Relaxed structures: P63/mmc Zr2N2S(0001) on P-3m1 CaMg2As2(0001)

4 cells of Zr2N2S(0001) on 3 of CaMg2As2(0001), with [2-1-10] along [1-100]; the film is strained by +4.0% and +4.0% in the plane and −2.5% along its normal. The learned potential PET-MAD placed the film on the substrate, for up to three pairs of terminations. DFT then relaxed up to 6 Å on each side of the interface, with the rest of the substrate held and the rest of the film rigid, and the same atoms of each slab alone.

The interface (18 As, 9 Ca, 18 Mg, 32 N, 16 S and 32 Zr atoms), relaxed in r2SCAN+rVV10:
125
Lattice="0 7.5092 0 -6.5032 -3.7546 0 0 0 57.6" pbc="T T F"
Mg -4.338 -2.499 6.525
Mg -2.171 1.256 6.525
Mg -0.003 5.011 6.525
As -2.17 -1.248 7.144
As -4.337 2.506 7.144
As -0.002 2.506 7.144
Ca -6.5 -3.75 8.979
Ca -4.332 0.004 8.979
Ca -2.164 3.759 8.979
As -4.335 -2.504 10.726
As -2.167 1.251 10.726
As 0 5.006 10.726
Mg -2.168 -1.252 11.545
Mg -4.335 2.503 11.545
Mg 0 2.503 11.545
Mg -4.335 -2.503 13.447
Mg -2.168 1.251 13.447
Mg 0 5.006 13.447
As -2.168 -1.252 14.265
As -4.335 2.503 14.265
As 0 2.503 14.265
Ca -4.335 0 16.045
Ca 0 0 16.045
Ca -2.168 3.755 16.045
As -4.335 -2.503 17.825
As -2.168 1.251 17.825
As 0 5.006 17.825
Mg -2.168 -1.252 18.644
Mg -4.335 2.503 18.644
Mg 0 2.503 18.644
Mg -4.335 -2.503 20.546
Mg -2.168 1.251 20.546
Mg 0 5.006 20.546
As -4.34 2.511 21.361
As -0.006 2.494 21.36
As -2.157 6.256 21.361
Ca -4.337 -0.002 23.125
Ca 0 0 23.065
Ca -2.168 3.752 23.173
As -4.229 -2.345 24.94
As -2.364 1.259 24.942
As -6.417 1.069 24.952
Mg -0.115 2.254 25.627
Mg -4.488 2.72 25.628
Mg -1.904 6.275 25.628
N -0.679 1.973 27.679
N -4.456 3.353 27.68
N -1.371 5.929 27.68
N -4.337 -0.002 27.829
Zr -6.43 0.11 28.138
Zr -3.201 1.756 28.148
Zr -3.383 -1.863 28.151
Zr -0.001 0 28.286
S -2.168 3.749 29.946
S -5.383 -1.917 30.085
S -2.161 0.04 30.081
S -5.466 1.855 30.081
Zr -3.247 1.866 31.907
Zr -0.001 3.751 31.906
Zr -3.257 5.618 31.907
Zr 0 7.5 31.919
N -4.336 -0.009 32.308
N -1.083 1.879 32.31
N -4.327 3.738 32.31
N -1.095 5.618 32.31
N -3.253 1.867 34.022
N -0.001 3.744 34.022
N -3.253 5.622 34.022
N -0.001 7.499 34.022
Zr -4.335 -0.009 34.423
Zr -1.084 1.869 34.423
Zr -4.335 3.746 34.423
Zr -1.084 5.623 34.423
S -5.418 -1.889 36.291
S -2.167 -0.012 36.291
S -5.418 1.866 36.291
S -2.167 3.743 36.291
Zr -4.335 -0.012 38.156
Zr -1.083 1.865 38.156
Zr -4.335 3.743 38.156
Zr -1.083 5.62 38.156
N -6.502 -0.013 38.557
N -3.251 1.865 38.557
N -6.502 3.742 38.557
N -3.251 5.619 38.557
N -4.335 -0.012 40.28
N -1.083 1.865 40.28
N -4.335 3.742 40.28
N -1.083 5.62 40.28
Zr -3.252 1.864 40.682
Zr 0 3.741 40.682
Zr -3.252 5.619 40.682
Zr 0 7.496 40.682
S -5.42 -1.889 42.547
S -2.168 -0.011 42.547
S -5.42 1.866 42.547
S -2.168 3.743 42.547
Zr -3.252 1.868 44.412
Zr 0 3.745 44.412
Zr -3.252 5.622 44.412
Zr 0 7.5 44.412
N -4.336 -0.009 44.815
N -1.085 1.868 44.815
N -4.336 3.746 44.815
N -1.085 5.623 44.815
N -3.253 1.867 46.537
N -0.001 3.744 46.537
N -3.253 5.622 46.537
N -0.001 7.499 46.537
Zr -4.338 -0.007 46.926
Zr -1.086 1.87 46.926
Zr -4.338 3.747 46.926
Zr -1.086 5.625 46.926
S -5.42 -1.89 48.796
S -2.168 -0.012 48.796
S -5.42 1.865 48.796
S -2.168 3.742 48.796
Zr -4.334 -0.014 50.636
Zr -1.082 1.864 50.636
Zr -4.334 3.741 50.636
Zr -1.082 5.618 50.636
N -6.501 -0.011 51.11
N -3.249 1.866 51.11
N -6.501 3.743 51.11
N -3.249 5.621 51.11

The strained slab of P63/mmc Zr2N2S(0001) alone (32 N, 16 S and 32 Zr atoms), relaxed in r2SCAN+rVV10:
80
Lattice="0 7.5092 0 -6.5032 -3.7546 0 0 0 38.4" pbc="T T F"
N -4.334 -0.016 7.522
N -1.08 1.864 7.523
N -4.332 3.738 7.523
N -1.083 5.619 7.522
Zr -6.498 -0.016 7.985
Zr -3.248 1.865 7.985
Zr -6.5 3.739 7.985
Zr -3.246 5.619 7.985
S -5.417 -1.893 9.833
S -2.165 -0.015 9.833
S -5.417 1.862 9.833
S -2.165 3.739 9.833
Zr -6.501 -0.015 11.69
Zr -3.249 1.862 11.69
Zr -6.501 3.739 11.69
Zr -3.249 5.616 11.69
N -4.333 -0.015 12.093
N -1.081 1.862 12.093
N -4.333 3.739 12.093
N -1.081 5.616 12.093
N -6.501 -0.016 13.805
N -3.25 1.861 13.805
N -6.501 3.738 13.805
N -3.25 5.616 13.805
Zr -4.332 -0.015 14.206
Zr -1.081 1.863 14.206
Zr -4.332 3.74 14.206
Zr -1.081 5.617 14.206
S -5.415 -1.895 16.073
S -2.163 -0.018 16.073
S -5.415 1.86 16.073
S -2.163 3.737 16.073
Zr -4.332 -0.018 17.938
Zr -1.08 1.859 17.938
Zr -4.332 3.737 17.938
Zr -1.08 5.614 17.938
N -6.499 -0.019 18.34
N -3.248 1.859 18.34
N -6.499 3.736 18.34
N -3.248 5.613 18.34
N -4.332 -0.018 20.062
N -1.08 1.859 20.062
N -4.332 3.736 20.062
N -1.08 5.614 20.062
Zr -6.5 -0.019 20.464
Zr -3.248 1.858 20.464
Zr -6.5 3.735 20.464
Zr -3.248 5.613 20.464
S -5.417 -1.895 22.33
S -2.165 -0.017 22.33
S -5.417 1.86 22.33
S -2.165 3.737 22.33
Zr -6.5 -0.016 24.195
Zr -3.249 1.862 24.195
Zr -6.5 3.739 24.195
Zr -3.249 5.616 24.195
N -4.333 -0.015 24.597
N -1.081 1.862 24.597
N -4.333 3.74 24.597
N -1.081 5.617 24.597
N -6.501 -0.016 26.32
N -3.25 1.861 26.32
N -6.501 3.738 26.32
N -3.25 5.616 26.32
Zr -4.335 -0.013 26.709
Zr -1.083 1.864 26.709
Zr -4.335 3.741 26.709
Zr -1.083 5.619 26.709
S -5.417 -1.896 28.578
S -2.165 -0.018 28.578
S -5.417 1.859 28.578
S -2.165 3.736 28.578
Zr -4.331 -0.02 30.419
Zr -1.079 1.858 30.419
Zr -4.331 3.735 30.419
Zr -1.079 5.612 30.419
N -6.497 -0.017 30.893
N -3.246 1.86 30.893
N -6.497 3.737 30.893
N -3.246 5.615 30.893
